Relaxed crystal structures

YScO3 (Ibca), relaxed in PBE0:
{"group": "Ibca", "cell": {"a": 10.175, "b": 10.195, "c": 10.276}, "sites": [["Y", "8d", 0.25, 0.0322, 0], ["Y", "8e", 0, 0.25, 0.0362], ["Sc", "8b", 0.25, 0.25, 0.25], ["Sc", "8c", 0.4623, 0, 0.25], ["O", "16f", 0.1101, 0.1505, 0.8748], ["O", "16f", 0.1161, 0.1084, 0.1612], ["O", "16f", 0.1575, 0.1221, 0.6184]]}

La3YO6 (R-3), relaxed in PBE0:
{"group": "R-3", "cell": {"a": 10.113, "c": 11.777}, "sites": [["La", "18f", 0.0385, 0.2659, 0.2091], ["Y", "3a", 0, 0, 0], ["Y", "3b", 0, 0, 0.5], ["O", "18f", 0.0273, 0.1844, 0.8774], ["O", "18f", 0.0309, 0.2126, 0.4057]]}

Sc2MoO6 (P42/mnm), relaxed in PBE0:
{"group": "P4_2/mnm", "cell": {"a": 4.741, "c": 9.279}, "sites": [["Sc", "4e", 0, 0, 0.3334], ["Mo", "2a", 0, 0, 0], ["O", "4f", 0.2865, 0.2865, 0], ["O", "8j", 0.3113, 0.3113, 0.3479]]}

Sc2MoO6 (P321), relaxed in PBE0:
{"group": "P321", "cell": {"a": 8.689, "c": 4.773}, "sites": [["Sc", "3e", 0.3662, 0, 0], ["Sc", "3f", 0.7026, 0, 0.5], ["Mo", "1a", 0, 0, 0], ["Mo", "2d", "1/3", "2/3", 0.5011], ["O", "6g", 0.1206, 0.9122, 0.7791], ["O", "6g", 0.4183, 0.5437, 0.7242], ["O", "6g", 0.2347, 0.7768, 0.2774]]}

Sc4In2O9 (P-3c1), relaxed in PBE0:
{"group": "P-3c1", "cell": {"a": 5.371, "c": 14.398}, "sites": [["Sc", "4d", "1/3", "2/3", 0.0219], ["Sc", "4d", "1/3", "2/3", 0.3118], ["In", "4c", 0, 0, 0.1427], ["O", "6f", 0.307, 0, 0.25], ["O", "12g", 0.0342, 0.3762, 0.9178]]}

Sc2O3 (R-3c), relaxed in PBE0:
{"group": "R-3c", "cell": {"a": 5.325, "c": 14.208}, "sites": [["Sc", "12c", 0, 0, 0.1443], ["O", "18e", 0.2989, 0, 0.25]]}

Y2Te4O11 (C2/c), relaxed in PBE0:
{"group": "C2/c", "cell": {"a": 12.378, "b": 5.125, "c": 16.233, "beta": 104.76}, "sites": [["Y", "8f", 0.1189, 0.2517, 0.0374], ["Te", "8f", 0.1196, 0.2164, 0.697], ["Te", "8f", 0.1309, 0.2185, 0.3761], ["O", "4e", 0, 0.6596, 0.25], ["O", "8f", 0.0241, 0.0774, 0.5967], ["O", "8f", 0.0708, 0.3923, 0.4549], ["O", "8f", 0.1455, 0.4505, 0.1655], ["O", "8f", 0.2074, 0.0437, 0.9477], ["O", "8f", 0.2455, 0.0656, 0.6251]]}
